Relaxed structures: P42/mnm ZnF2(110) on I41/amd ScVO4(100)

2 cells of ZnF2(110) on 1 of ScVO4(100), with [001] along [001]; the film is strained by +2.3% and −2.3% in the plane and +0.5% along its normal. The learned potential PET-MAD placed the film on the substrate, for up to three pairs of terminations. DFT then relaxed up to 6 Å on each side of the interface, with the rest of the substrate held and the rest of the film rigid, and the same atoms of each slab alone.

The interface (48 F, 48 O, 12 Sc, 12 V and 24 Zn atoms), relaxed in r2SCAN+rVV10:
144
Lattice="6.1175 0 0 0 6.7749 0 0 0 53.76" pbc="T T F"
O 4.899 3.384 7.142
O 5.814 6.774 7.144
O 3.472 1.291 8.244
O 1.122 2.09 8.241
O 1.123 4.68 8.238
O 3.473 5.478 8.24
V 6.099 3.385 8.289
V 4.614 6.772 8.292
Sc 3.128 3.385 8.464
Sc 1.468 6.772 8.462
O 5.047 3.386 9.672
O 5.665 6.769 9.675
O 2.638 3.387 10.459
O 1.953 6.771 10.46
Sc 4.611 3.388 11.736
Sc 6.102 6.774 11.738
V 3.06 0 11.763
O 4.147 1.305 11.761
O 0.444 2.082 11.762
V 1.531 3.386 11.762
O 0.441 4.69 11.763
O 4.147 5.47 11.766
O 1.966 0 13.06
O 2.622 3.387 13.06
O 5.681 0 13.83
O 5.025 3.387 13.83
Sc 1.529 0 15.138
V 4.588 0 15.138
O 3.495 1.309 15.138
O 1.093 2.079 15.138
V 0 3.387 15.138
Sc 3.059 3.387 15.138
O 1.093 4.696 15.138
O 3.495 5.466 15.138
O 5.681 0 16.447
O 5.025 3.387 16.447
O 1.966 0 17.217
O 2.622 3.387 17.217
Sc 0 0 18.526
V 3.059 0 18.526
O 4.152 1.309 18.526
O 0.436 2.079 18.526
V 1.529 3.387 18.526
Sc 4.588 3.387 18.526
O 0.436 4.696 18.526
O 4.152 5.466 18.526
O 1.966 0 19.834
O 2.622 3.387 19.834
O 5.681 0 20.605
O 5.025 3.387 20.605
O 1.036 2.026 21.759
Sc 3.13 3.393 21.837
O 1.058 4.737 21.78
V 4.659 0.005 21.939
O 3.542 1.295 21.908
V 0.031 3.385 21.898
O 3.545 5.487 21.912
Sc 1.655 6.773 21.955
O 4.988 3.402 23.193
O 5.795 0.015 23.254
O 2.151 3.349 23.628
O 2.331 0.001 24.111
Sc 0.411 0.115 25.193
V 1.877 3.565 25.243
Sc 5.018 3.41 25.298
O 0.535 4.711 25.304
O 0.496 2.136 25.366
O 3.418 1.986 25.497
V 3.219 0.294 25.596
O 3.252 4.546 25.594
O 4.79 6.645 26.28
O 1.932 0.076 26.673
F 1.858 3.262 27.366
F 4.978 3.36 27.374
Zn 4.924 6.664 28.471
F 0.291 1.25 28.623
F 3.457 1.276 28.646
Zn 3.406 3.324 28.64
F 0.344 5.367 28.574
F 3.403 5.361 28.647
Zn 0.362 3.299 28.696
Zn 1.873 6.728 28.658
F 1.89 3.302 29.97
F 4.932 3.333 29.962
F 1.876 6.707 30.636
F 4.942 6.671 30.601
F 0.349 1.969 31.949
Zn 0.337 6.694 31.942
Zn 3.424 6.694 31.936
F 3.412 1.966 31.956
Zn 1.882 3.304 31.978
Zn 4.937 3.311 31.967
F 0.354 4.646 31.955
F 3.406 4.648 31.964
F 1.881 6.695 33.269
F 4.94 6.695 33.269
F 1.881 3.307 33.972
F 4.94 3.307 33.972
F 0.352 1.256 35.285
F 3.411 1.256 35.285
Zn 0.352 3.307 35.285
Zn 3.411 3.307 35.285
F 0.352 5.359 35.285
F 3.411 5.359 35.285
Zn 1.881 6.695 35.285
Zn 4.94 6.695 35.285
F 1.881 3.307 36.598
F 4.94 3.307 36.598
F 1.881 6.695 37.301
F 4.94 6.695 37.301
F 0.352 1.971 38.614
F 3.411 1.971 38.614
Zn 1.881 3.307 38.614
Zn 4.94 3.307 38.614
F 0.352 4.643 38.614
F 3.411 4.643 38.614
Zn 0.352 6.695 38.614
Zn 3.411 6.695 38.614
F 1.881 6.695 39.927
F 4.94 6.695 39.927
F 1.881 3.307 40.631
F 4.94 3.307 40.631
F 0.347 1.265 41.942
F 3.405 1.265 41.942
Zn 0.352 3.306 41.911
Zn 3.411 3.306 41.911
F 0.347 5.35 41.944
F 3.406 5.35 41.944
Zn 1.877 6.695 41.987
Zn 4.936 6.695 41.987
F 1.881 3.305 43.237
F 4.94 3.305 43.237
F 1.882 6.7 43.996
F 4.941 6.7 43.996
Zn 1.884 3.312 45.211
Zn 4.942 3.312 45.211
F 0.354 2.058 45.422
F 3.413 2.058 45.422
F 0.353 4.566 45.415
F 3.411 4.566 45.415
Zn 0.354 6.698 45.43
Zn 3.413 6.698 45.43
F 1.884 6.698 46.592
F 4.942 6.698 46.592

The strained slab of P42/mnm ZnF2(110) alone (48 F and 24 Zn atoms), relaxed in r2SCAN+rVV10:
72
Lattice="6.1175 0 0 0 6.7749 0 0 0 33.6" pbc="T T F"
F 1.886 3.305 7.167
F 4.945 3.304 7.167
F 0.356 1.176 8.34
F 3.415 1.176 8.34
Zn 0.357 3.307 8.323
Zn 3.415 3.308 8.323
F 0.356 5.44 8.334
F 3.415 5.44 8.334
Zn 1.885 6.695 8.548
Zn 4.944 6.694 8.548
F 1.885 3.309 9.757
F 4.944 3.308 9.757
F 1.885 6.689 10.513
F 4.944 6.689 10.513
F 0.356 1.957 11.803
F 3.414 1.957 11.803
Zn 1.885 3.304 11.763
Zn 4.943 3.303 11.763
F 0.355 4.65 11.805
F 3.414 4.649 11.805
Zn 0.355 6.691 11.841
Zn 3.414 6.691 11.841
F 1.885 6.69 13.119
F 4.943 6.69 13.119
F 1.885 3.303 13.822
F 4.943 3.303 13.822
F 0.355 1.252 15.135
F 3.414 1.252 15.135
Zn 0.355 3.303 15.135
Zn 3.414 3.303 15.135
F 0.355 5.354 15.135
F 3.414 5.354 15.135
Zn 1.885 6.69 15.135
Zn 4.943 6.69 15.135
F 1.885 3.303 16.448
F 4.943 3.303 16.448
F 1.885 6.69 17.151
F 4.943 6.69 17.151
F 0.355 1.967 18.464
F 3.414 1.967 18.464
Zn 1.885 3.303 18.464
Zn 4.943 3.303 18.464
F 0.355 4.639 18.464
F 3.414 4.639 18.464
Zn 0.355 6.69 18.464
Zn 3.414 6.69 18.464
F 1.885 6.69 19.777
F 4.943 6.69 19.777
F 1.885 3.303 20.481
F 4.943 3.303 20.481
F 0.35 1.261 21.792
F 3.409 1.261 21.792
Zn 0.355 3.302 21.761
Zn 3.414 3.302 21.761
F 0.351 5.346 21.794
F 3.41 5.346 21.794
Zn 1.88 6.691 21.837
Zn 4.939 6.691 21.837
F 1.885 3.3 23.087
F 4.944 3.3 23.087
F 1.886 6.696 23.846
F 4.944 6.696 23.846
Zn 1.887 3.307 25.06
Zn 4.946 3.307 25.06
F 0.358 2.054 25.272
F 3.417 2.054 25.272
F 0.356 4.562 25.265
F 3.415 4.562 25.265
Zn 0.357 6.693 25.28
Zn 3.416 6.693 25.28
F 1.887 6.694 26.442
F 4.946 6.694 26.442
